Relaxed structures: Fm-3m Al(110) on P-4m2 InGaP2(112) [zincblende (110)]

4 cells of Al(110) on 1 of InGaP2(112), with [1-10] along [1-10]; the film is strained by +0.8% and +0.2% in the plane and −0.2% along its normal. The learned potential PET-MAD placed the film on the substrate, for up to three pairs of terminations. DFT then relaxed up to 6 Å on each side of the interface, with the rest of the substrate held and the rest of the film rigid, and the same atoms of each slab alone.

The strained slab of Fm-3m Al(110) alone (Al36), relaxed in r2SCAN+rVV10:
36
Lattice="5.6352 0 0 0 8.0219 0 0 0 25.6" pbc="T T F"
Al 0.841 1.674 7.15
Al 3.659 1.674 7.15
Al 0.841 5.685 7.15
Al 3.659 5.685 7.15
Al 2.25 3.68 8.438
Al 5.067 3.68 8.438
Al 2.25 7.691 8.438
Al 5.067 7.691 8.438
Al 0.841 1.675 9.92
Al 3.659 1.675 9.92
Al 0.841 5.685 9.92
Al 3.659 5.685 9.92
Al 2.25 3.68 11.313
Al 5.068 3.68 11.313
Al 2.25 7.691 11.313
Al 5.068 7.691 11.313
Al 0.842 1.675 12.794
Al 3.659 1.675 12.794
Al 0.842 5.686 12.794
Al 3.659 5.686 12.794
Al 2.251 3.679 14.227
Al 5.068 3.679 14.227
Al 2.251 7.69 14.227
Al 5.068 7.69 14.227
Al 0.842 1.674 15.591
Al 3.66 1.674 15.591
Al 0.842 5.685 15.591
Al 3.66 5.685 15.591
Al 2.249 3.679 17.056
Al 5.067 3.679 17.056
Al 2.249 7.69 17.056
Al 5.067 7.69 17.056
Al 0.841 1.671 18.36
Al 3.658 1.671 18.36
Al 0.841 5.683 18.36
Al 3.658 5.683 18.36
